Relaxed point defects in Na8Bi7SbO24 (R3)

Each is one defect in a periodic cell, named by the atoms that it adds and removes. Nearby atoms may have rearranged, and its site needn't be the most stable one. Unless it was free, the lattice is the bulk crystal's, which may come from another functional.

Na in place of one O atom (Bi21Na25O71Sb3, charge +2, atomic moments summing to 0.8 μB), relaxed in r2SCAN:
120
Lattice="8.3273 4.8078 0 8.3273 -4.8078 0 0 3.2052 -21.2084" pbc="T T T"
Na 8.142 1.78 -20.811
Na 13.83 1.563 -20.71
Na 2.78 1.571 -20.64
O 6.171 1.407 -19.684
O 14.637 3.445 -19.706
O 6.682 4.588 -19.657
O 8.992 6.117 -19.71
O 11.597 1.361 -19.556
O 9.216 3.399 -19.613
O 12.195 4.629 -19.643
O 3.651 3.545 -19.459
Bi 8.222 -1.684 -18.727
Bi 5.591 3.122 -18.597
Bi 11.047 3.215 -18.575
Sb 5.49 -0.05 -18.411
Sb 8.297 4.758 -18.391
Sb 11.332 0.061 -18.057
O 10.004 -1.188 -17.44
O 7.182 -0.277 -17.409
O 4.867 1.545 -17.377
O 7.297 3.389 -17.36
O 12.783 3.421 -17.357
O 7.667 6.379 -17.422
O 9.974 4.562 -17.34
O 10.507 1.619 -17.2
O 4.678 4.554 -17.191
Na 8.296 1.545 -16.262
Na 2.752 1.56 -16.281
Na 13.969 1.67 -16.219
Na 8.321 -1.596 -15.363
Na 5.563 3.214 -15.317
Na 11.091 3.193 -15.321
O 3.744 0.264 -14.458
O 3.43 3.12 -14.473
O 9.441 6.237 -14.455
O 9.295 0.259 -14.447
O 6.673 1.423 -14.446
O 12.235 1.423 -14.443
O 8.994 3.108 -14.436
O 14.568 3.112 -14.427
O 6.527 5.079 -14.44
Bi 5.543 -0.004 -13.401
Bi 11.098 -0.001 -13.399
Bi 8.324 4.803 -13.395
Bi 2.767 1.603 -13.083
Bi 8.319 1.597 -13.062
Bi 13.877 1.598 -13.053
O 10.398 -1.518 -12.054
O 4.579 1.359 -12.053
O 12.756 0.145 -12.04
O 7.201 0.15 -12.04
O 15.686 1.345 -12.027
O 10.135 1.351 -12.04
O 7.618 3.29 -12.042
O 13.166 3.294 -12.046
O 9.985 4.963 -12.048
Na 8.32 -1.606 -11.023
Na 5.543 3.2 -11.017
Na 11.092 3.204 -11.022
Na 5.563 -0.001 -10.193
Na 11.09 0.021 -10.191
Na 8.311 4.793 -10.188
O 3.474 -0.105 -9.178
O 0.936 1.858 -9.187
O 3.894 3.07 -9.18
O 6.647 -1.752 -9.127
O 9.014 -0.08 -9.139
O 12.062 1.844 -9.132
O 6.512 1.855 -9.141
O 9.433 3.043 -9.143
O 6.252 4.728 -9.119
Bi 2.766 1.605 -8.211
Bi 8.319 1.605 -8.104
Bi 13.869 1.604 -8.098
Bi 8.321 -1.599 -7.8
Bi 5.54 3.207 -7.795
Bi 11.092 3.21 -7.799
O 10.148 -1.854 -6.797
O 2.056 0.11 -6.806
O 4.412 1.744 -6.799
O 7.202 -3.021 -6.722
O 7.664 0.083 -6.722
O 13.186 0.081 -6.725
O 9.966 1.801 -6.718
O 7.326 2.93 -6.716
O 12.885 2.951 -6.721
Na 5.568 0.009 -5.813
Na 11.075 0.016 -5.792
Na 8.304 4.797 -5.794
Na 2.765 1.596 -5.202
Na 8.32 1.62 -4.919
Na 13.856 1.612 -4.936
O 9.089 -3.278 -3.75
O 6.483 -1.356 -3.812
O 12.017 -1.416 -3.761
O 9.423 -0.125 -3.775
O 14.982 -0.109 -3.792
O 6.25 1.534 -3.785
O 11.808 1.525 -3.769
O 3.812 -0.076 -3.746
O 9.271 3.452 -3.738
Bi 8.296 -1.582 -2.787
Bi 5.552 3.235 -2.78
Bi 11.091 3.2 -2.734
Na 2.75 1.624 -2.617
Bi 5.552 0.009 -2.462
Bi 11.083 0.029 -2.433
Bi 8.292 4.819 -2.423
O 7.623 -3.086 -1.387
O 10.011 -1.504 -1.424
O 4.426 -1.404 -1.382
O 12.882 -0.269 -1.39
O 7.358 -0.221 -1.412
O 1.819 -0.143 -1.387
O 4.774 1.692 -1.442
O 10.407 1.709 -1.358
O 7.175 3.384 -1.375
Na 8.311 1.632 -0.371
Na 13.828 1.575 -0.368
Na 2.921 1.558 -0.075

Na in place of one Bi atom (Bi20Na25O72Sb3, charge -4), relaxed in r2SCAN:
120
Lattice="8.3273 4.8078 0 8.3273 -4.8078 0 0 3.2052 -21.2084" pbc="T T T"
Na 8.294 1.485 -20.567
Na 13.994 1.636 -20.575
Na 2.681 1.705 -20.569
O 9.665 -0.02 -19.706
O 6.176 1.472 -19.714
O 3.746 3.537 -19.727
O 14.586 3.567 -19.7
O 6.732 4.614 -19.719
O 9.033 6.065 -19.693
O 11.905 1.505 -19.63
O 9.221 3.361 -19.622
O 12.157 4.767 -19.617
Na 8.306 -1.602 -18.764
Bi 5.55 3.206 -18.708
Bi 11.098 3.207 -18.667
Sb 5.548 -0.007 -18.395
Sb 11.094 0 -18.404
Sb 8.327 4.819 -18.398
O 4.852 1.632 -17.416
O 7.262 3.396 -17.415
O 4.529 4.597 -17.418
O 7.09 -0.176 -17.276
O 10.55 1.615 -17.333
O 12.745 3.527 -17.325
O 1.846 3.555 -17.278
O 9.995 4.471 -17.326
O 7.698 6.24 -17.277
Na 8.361 1.538 -16.574
Na 2.706 1.595 -16.566
Na 13.911 1.671 -16.565
Na 8.326 -1.601 -15.889
Na 5.556 3.208 -15.645
Na 11.109 3.203 -15.596
O 3.734 0.226 -14.464
O 9.27 0.225 -14.468
O 12.209 1.47 -14.457
O 9.057 3.119 -14.459
O 14.617 3.104 -14.46
O 6.495 5.017 -14.451
O 9.441 6.293 -14.463
O 6.648 1.495 -14.444
O 3.529 3.114 -14.443
Bi 5.565 -0.007 -13.47
Bi 11.098 -0.006 -13.468
Bi 8.334 4.818 -13.47
Bi 2.784 1.602 -13.133
Bi 8.331 1.606 -13.134
Bi 13.883 1.599 -13.132
O 10.424 -1.515 -12.07
O 7.21 0.168 -12.069
O 12.753 0.17 -12.069
O 4.585 1.329 -12.066
O 10.135 1.341 -12.069
O 15.688 1.338 -12.064
O 7.655 3.3 -12.074
O 13.2 3.293 -12.074
O 9.987 4.974 -12.073
Na 8.332 -1.605 -11.066
Na 5.557 3.201 -11.069
Na 11.109 3.203 -11.062
Na 5.56 0.001 -10.24
Na 11.111 0 -10.24
Na 8.335 4.807 -10.24
O 6.67 -1.748 -9.165
O 3.488 -0.097 -9.161
O 9.04 -0.097 -9.162
O 0.956 1.846 -9.169
O 6.509 1.847 -9.169
O 12.059 1.846 -9.168
O 3.895 3.059 -9.164
O 9.448 3.06 -9.164
O 6.263 4.71 -9.163
Bi 2.777 1.6 -8.136
Bi 8.329 1.601 -8.137
Bi 13.881 1.6 -8.136
Bi 8.328 -1.603 -7.791
Bi 5.553 3.204 -7.791
Bi 11.105 3.205 -7.79
O 7.21 -3.06 -6.756
O 10.146 -1.854 -6.752
O 2.069 0.094 -6.758
O 7.621 0.094 -6.76
O 13.174 0.094 -6.759
O 4.433 1.75 -6.756
O 9.984 1.75 -6.755
O 7.372 2.956 -6.752
O 12.923 2.955 -6.752
Na 5.547 -0.001 -5.703
Na 11.099 -0.001 -5.705
Na 8.324 4.806 -5.689
Na 2.77 1.6 -4.876
Na 8.325 1.602 -4.876
Na 13.876 1.599 -4.876
O 6.524 -1.345 -3.859
O 12.08 -1.345 -3.862
O 3.893 -0.168 -3.856
O 9.44 -0.173 -3.857
O 6.237 1.516 -3.854
O 11.785 1.522 -3.856
O 9.014 -3.297 -3.835
O 15 -0.163 -3.84
O 9.292 3.465 -3.842
Bi 8.322 -1.607 -2.778
Bi 5.553 3.205 -2.783
Bi 11.099 3.206 -2.781
Bi 5.55 -0.001 -2.474
Bi 11.101 0 -2.48
Bi 8.324 4.808 -2.445
O 4.443 -1.459 -1.455
O 9.997 -1.459 -1.455
O 12.916 -0.233 -1.453
O 4.835 1.688 -1.459
O 10.386 1.686 -1.456
O 7.587 -3.116 -1.447
O 1.828 -0.22 -1.443
O 7.364 -0.235 -1.449
O 7.226 3.325 -1.448
Na 8.348 1.549 -0.255
Na 2.804 1.647 -0.268
Na 13.81 1.607 -0.254

Na in place of one Bi atom (Bi20Na25O72Sb3, charge -2, atomic moments summing to 1.7 μB), loosely relaxed in r2SCAN:
120
Lattice="8.3273 4.8078 0 8.3273 -4.8078 0 0 3.2052 -21.2084" pbc="T T T"
Na 8.282 1.492 -20.582
Na 13.994 1.615 -20.593
Na 2.692 1.711 -20.583
O 9.671 -0.013 -19.662
O 6.164 1.471 -19.705
O 3.75 3.549 -19.716
O 14.59 3.569 -19.666
O 6.74 4.598 -19.707
O 11.897 1.51 -19.649
O 9.234 3.367 -19.647
O 12.163 4.751 -19.64
O 9.035 6.054 -19.648
Na 8.315 -1.598 -18.826
Bi 5.549 3.201 -18.696
Bi 11.101 3.206 -18.668
Sb 5.498 0.024 -18.396
Sb 11.156 0.035 -18.404
Sb 8.326 4.742 -18.395
O 4.837 1.639 -17.4
O 7.257 3.372 -17.396
O 1.83 3.565 -17.355
O 4.548 4.602 -17.4
O 7.72 6.25 -17.353
O 7.096 -0.205 -17.341
O 10.561 1.615 -17.337
O 12.741 3.533 -17.33
O 9.993 4.459 -17.328
Na 8.377 1.522 -16.546
Na 2.683 1.594 -16.546
Na 13.921 1.691 -16.544
Na 8.33 -1.605 -15.863
Na 5.558 3.205 -15.597
Na 11.108 3.202 -15.56
O 3.734 0.231 -14.475
O 9.277 0.227 -14.481
O 6.655 1.471 -14.469
O 12.212 1.464 -14.469
O 3.505 3.12 -14.469
O 9.052 3.118 -14.466
O 14.611 3.109 -14.475
O 6.511 5.034 -14.477
O 9.437 6.284 -14.478
Bi 5.56 -0.006 -13.469
Bi 11.101 -0.002 -13.466
Bi 8.334 4.814 -13.467
Bi 2.784 1.605 -13.143
Bi 8.327 1.604 -13.142
Bi 13.885 1.598 -13.142
O 10.428 -1.516 -12.08
O 7.207 0.17 -12.078
O 12.757 0.17 -12.08
O 4.583 1.334 -12.078
O 10.13 1.337 -12.077
O 15.685 1.336 -12.074
O 7.652 3.296 -12.083
O 13.203 3.29 -12.085
O 9.986 4.981 -12.081
Na 8.333 -1.605 -11.099
Na 5.558 3.202 -11.098
Na 11.108 3.203 -11.095
Na 5.558 0.002 -10.25
Na 11.112 0.001 -10.249
Na 8.334 4.808 -10.249
O 6.666 -1.756 -9.159
O 3.481 -0.089 -9.155
O 9.034 -0.088 -9.155
O 0.965 1.849 -9.163
O 6.516 1.849 -9.162
O 12.067 1.849 -9.162
O 3.89 3.053 -9.158
O 9.443 3.052 -9.159
O 6.258 4.719 -9.155
Bi 2.776 1.602 -8.122
Bi 8.328 1.602 -8.122
Bi 13.88 1.602 -8.122
Bi 8.327 -1.602 -7.8
Bi 5.552 3.205 -7.8
Bi 11.104 3.205 -7.799
O 7.213 -3.05 -6.757
O 10.136 -1.854 -6.754
O 2.076 0.088 -6.76
O 7.629 0.089 -6.761
O 13.181 0.088 -6.761
O 4.436 1.759 -6.758
O 9.986 1.76 -6.756
O 7.362 2.954 -6.752
O 12.913 2.954 -6.754
Na 5.547 0 -5.695
Na 11.098 0 -5.698
Na 8.324 4.807 -5.68
Na 2.769 1.605 -4.851
Na 13.874 1.601 -4.851
Na 8.328 1.603 -4.847
O 9.012 -3.295 -3.822
O 6.523 -1.346 -3.845
O 12.079 -1.342 -3.848
O 3.887 -0.166 -3.842
O 9.439 -0.176 -3.841
O 14.997 -0.164 -3.829
O 6.236 1.52 -3.838
O 11.782 1.523 -3.842
O 9.295 3.467 -3.827
Bi 8.319 -1.607 -2.769
Bi 5.55 3.208 -2.773
Bi 11.1 3.205 -2.77
Bi 5.548 -0.002 -2.472
Bi 11.101 0.002 -2.473
Bi 8.32 4.81 -2.446
O 7.601 -3.12 -1.427
O 9.995 -1.456 -1.441
O 4.438 -1.447 -1.439
O 1.814 -0.23 -1.423
O 7.356 -0.242 -1.434
O 12.911 -0.236 -1.436
O 4.845 1.687 -1.445
O 10.386 1.685 -1.442
O 7.221 3.34 -1.429
Na 2.808 1.641 -0.296
Na 8.339 1.551 -0.288
Na 13.816 1.617 -0.292

Na in place of one Bi atom (Bi20Na25O72Sb3, charge -3, atomic moments summing to 0.8 μB), loosely relaxed in r2SCAN:
120
Lattice="8.3273 4.8078 0 8.3273 -4.8078 0 0 3.2052 -21.2084" pbc="T T T"
Na 8.289 1.494 -20.582
Na 14 1.623 -20.584
Na 2.689 1.714 -20.577
O 9.665 -0.008 -19.708
O 6.171 1.475 -19.704
O 3.754 3.543 -19.725
O 14.599 3.573 -19.67
O 6.743 4.604 -19.71
O 9.034 6.057 -19.664
O 11.917 1.5 -19.625
O 9.235 3.375 -19.647
O 12.163 4.748 -19.637
Na 8.342 -1.586 -18.81
Bi 5.54 3.21 -18.697
Bi 11.102 3.188 -18.668
Sb 5.507 0.023 -18.398
Sb 11.09 -0.002 -18.408
Sb 8.329 4.758 -18.397
O 4.85 1.636 -17.397
O 7.258 3.38 -17.4
O 4.53 4.603 -17.415
O 7.09 -0.198 -17.32
O 10.557 1.615 -17.333
O 1.839 3.55 -17.3
O 12.747 3.534 -17.329
O 10 4.467 -17.334
O 7.713 6.246 -17.336
Na 8.378 1.523 -16.561
Na 13.914 1.681 -16.559
Na 2.695 1.598 -16.549
Na 8.335 -1.606 -15.873
Na 5.555 3.213 -15.608
Na 11.107 3.203 -15.572
O 3.735 0.227 -14.464
O 9.273 0.228 -14.471
O 6.652 1.481 -14.459
O 12.211 1.469 -14.461
O 9.054 3.12 -14.461
O 14.613 3.108 -14.469
O 6.509 5.031 -14.466
O 9.44 6.286 -14.468
O 3.521 3.117 -14.447
Bi 5.563 -0.005 -13.463
Bi 11.1 -0.004 -13.466
Bi 8.336 4.815 -13.461
Bi 2.786 1.607 -13.134
Bi 8.33 1.606 -13.135
Bi 13.883 1.598 -13.136
O 10.424 -1.514 -12.072
O 7.21 0.169 -12.071
O 12.757 0.169 -12.073
O 4.585 1.333 -12.068
O 10.134 1.34 -12.072
O 15.685 1.34 -12.068
O 7.651 3.297 -12.076
O 13.201 3.291 -12.078
O 9.988 4.979 -12.073
Na 8.332 -1.606 -11.072
Na 5.557 3.201 -11.074
Na 11.108 3.203 -11.069
Na 5.557 0 -10.238
Na 11.111 0.001 -10.239
Na 8.332 4.807 -10.239
O 6.668 -1.753 -9.161
O 3.484 -0.095 -9.157
O 9.037 -0.094 -9.157
O 0.959 1.846 -9.165
O 6.511 1.847 -9.165
O 12.062 1.847 -9.164
O 3.892 3.056 -9.16
O 9.445 3.056 -9.161
O 6.259 4.713 -9.158
Bi 2.776 1.6 -8.13
Bi 8.328 1.601 -8.13
Bi 13.879 1.6 -8.129
Bi 8.327 -1.604 -7.794
Bi 5.551 3.204 -7.794
Bi 11.103 3.204 -7.792
O 7.209 -3.055 -6.755
O 10.141 -1.855 -6.752
O 2.072 0.091 -6.758
O 7.623 0.091 -6.761
O 13.176 0.09 -6.759
O 4.432 1.753 -6.756
O 9.984 1.754 -6.755
O 7.366 2.954 -6.752
O 12.918 2.953 -6.751
Na 5.546 -0.001 -5.705
Na 11.097 -0.001 -5.707
Na 8.322 4.806 -5.69
Na 2.768 1.602 -4.869
Na 8.324 1.602 -4.871
Na 13.873 1.599 -4.87
O 6.521 -1.347 -3.852
O 12.079 -1.344 -3.857
O 9.437 -0.172 -3.854
O 11.782 1.523 -3.85
O 9.012 -3.296 -3.83
O 3.887 -0.166 -3.85
O 14.998 -0.162 -3.832
O 6.237 1.519 -3.848
O 9.289 3.464 -3.835
Bi 8.322 -1.605 -2.778
Bi 5.55 3.205 -2.78
Bi 11.096 3.208 -2.777
Bi 5.546 0.001 -2.477
Bi 11.098 0 -2.481
Bi 8.325 4.81 -2.446
O 9.997 -1.455 -1.453
O 4.84 1.689 -1.452
O 10.385 1.685 -1.451
O 7.594 -3.116 -1.44
O 4.44 -1.453 -1.45
O 1.821 -0.227 -1.429
O 7.359 -0.237 -1.446
O 12.913 -0.232 -1.446
O 7.22 3.339 -1.435
Na 8.341 1.552 -0.286
Na 13.817 1.616 -0.282
Na 2.807 1.653 -0.285

Na in place of one Bi atom (Bi20Na25O72Sb3, charge -1, atomic moments summing to 0.8 μB), loosely relaxed in r2SCAN:
120
Lattice="8.3273 4.8078 0 8.3273 -4.8078 0 0 3.2052 -21.2084" pbc="T T T"
Na 8.27 1.502 -20.615
Na 13.99 1.607 -20.622
Na 2.703 1.706 -20.614
O 6.152 1.469 -19.699
O 11.893 1.514 -19.657
O 9.241 3.369 -19.659
O 3.751 3.555 -19.711
O 6.747 4.592 -19.705
O 12.163 4.738 -19.653
O 9.667 -0.006 -19.623
O 14.594 3.567 -19.619
O 9.038 6.053 -19.615
Na 8.323 -1.602 -18.846
Bi 5.549 3.204 -18.693
Bi 11.098 3.203 -18.664
Sb 5.454 0.048 -18.395
Sb 11.191 0.054 -18.4
Sb 8.326 4.702 -18.397
O 7.091 -0.226 -17.398
O 4.826 1.651 -17.39
O 7.254 3.357 -17.391
O 1.817 3.574 -17.404
O 4.565 4.606 -17.392
O 7.741 6.257 -17.406
O 10.57 1.615 -17.334
O 12.735 3.541 -17.329
O 9.988 4.449 -17.329
Na 8.385 1.515 -16.519
Na 2.672 1.59 -16.516
Na 13.925 1.7 -16.519
Na 8.335 -1.608 -15.83
Na 5.558 3.206 -15.562
Na 11.109 3.204 -15.541
O 3.739 0.24 -14.49
O 9.283 0.231 -14.5
O 6.666 1.451 -14.496
O 12.219 1.459 -14.486
O 3.487 3.122 -14.493
O 9.045 3.116 -14.483
O 14.608 3.113 -14.495
O 6.524 5.051 -14.501
O 9.439 6.279 -14.495
Bi 5.56 -0.007 -13.475
Bi 11.103 0 -13.473
Bi 8.337 4.812 -13.474
Bi 2.783 1.607 -13.152
Bi 8.329 1.602 -13.153
Bi 13.887 1.6 -13.153
O 10.428 -1.514 -12.092
O 7.209 0.17 -12.09
O 12.764 0.166 -12.096
O 4.586 1.341 -12.093
O 10.131 1.34 -12.09
O 15.685 1.337 -12.087
O 7.645 3.293 -12.1
O 13.202 3.289 -12.098
O 9.989 4.98 -12.093
Na 8.334 -1.605 -11.097
Na 5.558 3.203 -11.09
Na 11.11 3.202 -11.091
Na 5.558 0.002 -10.248
Na 11.112 0.001 -10.247
Na 8.333 4.808 -10.247
O 6.666 -1.758 -9.157
O 3.479 -0.087 -9.153
O 9.031 -0.086 -9.153
O 0.967 1.851 -9.161
O 6.518 1.851 -9.16
O 12.07 1.851 -9.16
O 9.442 3.05 -9.158
O 3.89 3.05 -9.156
O 6.254 4.72 -9.152
Bi 2.776 1.602 -8.119
Bi 8.328 1.602 -8.119
Bi 13.88 1.602 -8.119
Bi 8.327 -1.602 -7.802
Bi 5.552 3.205 -7.8
Bi 11.103 3.206 -7.801
O 7.212 -3.046 -6.755
O 10.133 -1.856 -6.753
O 2.079 0.087 -6.759
O 7.631 0.087 -6.76
O 13.183 0.087 -6.758
O 4.434 1.763 -6.755
O 9.986 1.763 -6.755
O 7.359 2.952 -6.751
O 12.91 2.952 -6.752
Na 5.547 0 -5.698
Na 11.098 0 -5.697
Na 8.323 4.807 -5.685
Na 2.768 1.606 -4.85
Na 13.873 1.601 -4.85
Na 8.327 1.603 -4.849
O 9.012 -3.294 -3.809
O 6.521 -1.348 -3.83
O 12.076 -1.344 -3.829
O 3.884 -0.165 -3.827
O 9.439 -0.171 -3.825
O 14.995 -0.163 -3.815
O 6.239 1.521 -3.824
O 11.785 1.521 -3.822
O 9.293 3.465 -3.815
Bi 8.321 -1.606 -2.761
Bi 5.549 3.206 -2.763
Bi 11.097 3.206 -2.761
Bi 5.546 0.001 -2.463
Bi 11.099 0 -2.458
Bi 8.321 4.809 -2.44
O 7.61 -3.122 -1.411
O 9.991 -1.452 -1.423
O 4.432 -1.439 -1.422
O 7.35 -0.254 -1.417
O 1.806 -0.239 -1.404
O 12.91 -0.24 -1.42
O 4.854 1.688 -1.426
O 10.391 1.686 -1.427
O 7.217 3.351 -1.41
Na 2.805 1.632 -0.32
Na 8.33 1.552 -0.316
Na 13.826 1.621 -0.314

Na in place of one Sb atom (Bi21Na25O72Sb2, charge -4), relaxed in r2SCAN:
120
Lattice="8.3273 4.8078 0 8.3273 -4.8078 0 0 3.2052 -21.2084" pbc="T T T"
Na 2.763 1.556 -20.608
Na 8.293 1.637 -20.603
Na 13.923 1.619 -20.609
O 9.495 3.401 -19.958
O 6.521 4.505 -19.955
O 8.97 6.509 -19.946
O 6.182 1.448 -19.754
O 14.821 3.545 -19.765
O 12.316 4.628 -19.759
O 9.499 -0.068 -19.651
O 11.851 1.417 -19.65
O 3.634 3.451 -19.649
Bi 8.329 -1.624 -18.715
Bi 5.564 3.214 -18.711
Bi 11.092 3.211 -18.718
Sb 5.556 -0.002 -18.489
Sb 11.101 -0.001 -18.401
Na 8.33 4.808 -18.397
O 7.257 -0.124 -17.475
O 4.804 1.532 -17.469
O 12.928 3.384 -17.478
O 10.509 1.573 -17.362
O 1.711 3.512 -17.357
O 4.427 4.53 -17.354
O 7.025 3.33 -17.278
O 10.274 4.435 -17.288
O 7.689 6.67 -17.284
Na 13.945 1.517 -16.572
Na 2.688 1.598 -16.569
Na 8.359 1.692 -16.584
Na 8.316 -1.517 -15.629
Na 5.494 3.158 -15.616
Na 11.188 3.175 -15.627
O 3.736 0.222 -14.416
O 9.286 0.232 -14.422
O 6.653 1.473 -14.415
O 12.213 1.472 -14.416
O 3.504 3.119 -14.41
O 9.08 3.114 -14.429
O 14.613 3.126 -14.41
O 6.492 5.023 -14.434
O 9.43 6.306 -14.428
Bi 8.333 4.811 -13.457
Bi 5.557 0.003 -13.406
Bi 11.108 0.004 -13.415
Bi 2.776 1.602 -13.1
Bi 8.334 1.612 -13.104
Bi 13.89 1.602 -13.101
O 7.647 3.305 -12.053
O 10.425 -1.513 -12.031
O 7.216 0.182 -12.023
O 12.763 0.173 -12.028
O 4.574 1.343 -12.018
O 10.134 1.345 -12.027
O 15.697 1.341 -12.044
O 13.207 3.287 -12.024
O 9.979 4.972 -12.048
Na 8.332 -1.6 -11.039
Na 5.561 3.207 -11.04
Na 11.109 3.21 -11.039
Na 5.558 0.001 -10.199
Na 11.109 0.001 -10.203
Na 8.333 4.81 -10.222
O 6.672 -1.749 -9.151
O 0.955 1.848 -9.153
O 6.507 1.85 -9.154
O 12.057 1.85 -9.154
O 3.484 -0.095 -9.146
O 9.037 -0.097 -9.144
O 3.894 3.059 -9.147
O 9.445 3.061 -9.15
O 6.261 4.711 -9.148
Bi 2.775 1.602 -8.118
Bi 8.327 1.602 -8.121
Bi 13.878 1.601 -8.123
Bi 8.326 -1.603 -7.772
Bi 5.551 3.206 -7.773
Bi 11.102 3.206 -7.773
O 13.167 0.096 -6.751
O 7.207 -3.062 -6.747
O 10.147 -1.849 -6.74
O 2.065 0.096 -6.747
O 7.615 0.096 -6.75
O 4.433 1.746 -6.745
O 9.984 1.746 -6.746
O 7.372 2.959 -6.742
O 12.924 2.959 -6.744
Na 5.545 -0.002 -5.68
Na 11.098 0 -5.68
Na 8.321 4.807 -5.682
Na 8.321 1.602 -4.857
Na 13.872 1.601 -4.862
Na 2.772 1.603 -4.847
O 8.996 -3.304 -3.87
O 6.517 -1.344 -3.866
O 12.069 -1.325 -3.874
O 3.908 -0.174 -3.871
O 9.442 -0.166 -3.866
O 14.995 -0.166 -3.864
O 6.234 1.514 -3.863
O 11.787 1.513 -3.859
O 9.295 3.463 -3.87
Bi 8.324 -1.613 -2.807
Bi 5.538 3.207 -2.806
Bi 11.105 3.211 -2.806
Bi 5.558 0.006 -2.466
Bi 11.087 0.005 -2.465
Bi 8.323 4.795 -2.468
O 7.6 -3.126 -1.476
O 4.448 -1.464 -1.472
O 10.013 -1.51 -1.504
O 1.839 -0.197 -1.496
O 7.387 -0.235 -1.47
O 12.914 -0.228 -1.466
O 4.786 1.693 -1.504
O 10.37 1.707 -1.479
O 7.208 3.326 -1.477
Na 2.773 1.599 -0.255
Na 13.875 1.602 -0.334
Na 8.317 1.602 -0.133

Na in place of one Sb atom (Bi21Na25O72Sb2, charge -2, atomic moments summing to 1.6 μB), loosely relaxed in r2SCAN:
120
Lattice="8.3273 4.8078 0 8.3273 -4.8078 0 0 3.2052 -21.2084" pbc="T T T"
Na 2.752 1.547 -20.638
Na 13.935 1.617 -20.639
Na 8.293 1.653 -20.635
O 9.481 3.424 -19.903
O 6.545 4.511 -19.895
O 8.96 6.489 -19.884
O 14.815 3.544 -19.755
O 12.317 4.635 -19.751
O 9.505 -0.046 -19.675
O 6.188 1.445 -19.745
O 11.867 1.404 -19.674
O 3.618 3.446 -19.673
Bi 11.127 3.181 -18.75
Bi 8.335 -1.566 -18.742
Bi 5.519 3.195 -18.736
Sb 5.554 -0.001 -18.486
Sb 11.102 0.002 -18.419
Na 8.334 4.802 -18.362
O 7.25 -0.151 -17.456
O 4.827 1.542 -17.453
O 12.905 3.401 -17.464
O 10.513 1.582 -17.385
O 1.702 3.515 -17.379
O 4.432 4.523 -17.378
O 7.02 3.289 -17.3
O 10.314 4.451 -17.305
O 7.664 6.693 -17.305
Na 13.908 1.525 -16.535
Na 2.711 1.631 -16.525
Na 8.37 1.654 -16.54
Na 8.329 -1.534 -15.601
Na 5.499 3.176 -15.592
Na 11.167 3.17 -15.599
O 3.736 0.228 -14.433
O 9.291 0.24 -14.439
O 6.653 1.467 -14.43
O 12.216 1.458 -14.432
O 3.491 3.118 -14.427
O 9.064 3.115 -14.443
O 14.604 3.123 -14.426
O 6.5 5.031 -14.449
O 9.432 6.291 -14.441
Bi 8.331 4.808 -13.452
Bi 5.555 0.001 -13.416
Bi 11.106 0.001 -13.42
Bi 2.775 1.601 -13.105
Bi 8.33 1.608 -13.111
Bi 13.886 1.601 -13.107
O 15.689 1.335 -12.051
O 7.648 3.299 -12.059
O 9.978 4.974 -12.054
O 10.424 -1.516 -12.041
O 7.21 0.179 -12.035
O 12.76 0.173 -12.038
O 4.571 1.337 -12.03
O 10.128 1.34 -12.037
O 13.205 3.287 -12.037
Na 8.327 -1.605 -11.068
Na 5.556 3.202 -11.069
Na 11.105 3.204 -11.069
Na 5.555 0.001 -10.211
Na 11.107 0.001 -10.217
Na 8.331 4.809 -10.233
O 6.667 -1.757 -9.146
O 3.476 -0.087 -9.142
O 9.029 -0.088 -9.14
O 0.964 1.85 -9.149
O 6.517 1.852 -9.15
O 12.067 1.852 -9.149
O 3.89 3.052 -9.144
O 9.44 3.053 -9.145
O 6.253 4.72 -9.144
Bi 2.775 1.603 -8.108
Bi 8.328 1.604 -8.108
Bi 13.878 1.602 -8.11
Bi 8.327 -1.602 -7.785
Bi 5.551 3.206 -7.786
Bi 11.102 3.206 -7.785
O 7.212 -3.052 -6.752
O 2.073 0.089 -6.753
O 7.623 0.089 -6.755
O 13.176 0.089 -6.755
O 4.437 1.756 -6.751
O 9.989 1.756 -6.75
O 10.138 -1.85 -6.746
O 7.363 2.958 -6.747
O 12.915 2.959 -6.749
Na 5.546 0.001 -5.668
Na 11.1 0.001 -5.667
Na 8.322 4.809 -5.669
Na 2.773 1.603 -4.82
Na 8.324 1.604 -4.826
Na 13.878 1.604 -4.832
O 8.998 -3.299 -3.86
O 6.524 -1.34 -3.859
O 12.076 -1.328 -3.863
O 3.906 -0.175 -3.862
O 9.448 -0.17 -3.858
O 14.997 -0.17 -3.856
O 6.231 1.516 -3.856
O 11.787 1.515 -3.852
O 9.302 3.469 -3.863
Bi 8.327 -1.609 -2.797
Bi 5.544 3.206 -2.796
Bi 11.105 3.208 -2.798
Bi 5.558 0.003 -2.466
Bi 11.095 0.005 -2.464
Bi 8.324 4.799 -2.468
O 7.609 -3.123 -1.464
O 4.444 -1.457 -1.459
O 10.007 -1.487 -1.483
O 1.827 -0.216 -1.474
O 7.381 -0.234 -1.459
O 12.914 -0.237 -1.452
O 4.81 1.689 -1.481
O 10.377 1.701 -1.467
O 7.215 3.331 -1.464
Na 2.77 1.599 -0.295
Na 13.873 1.603 -0.35
Na 8.321 1.604 -0.153
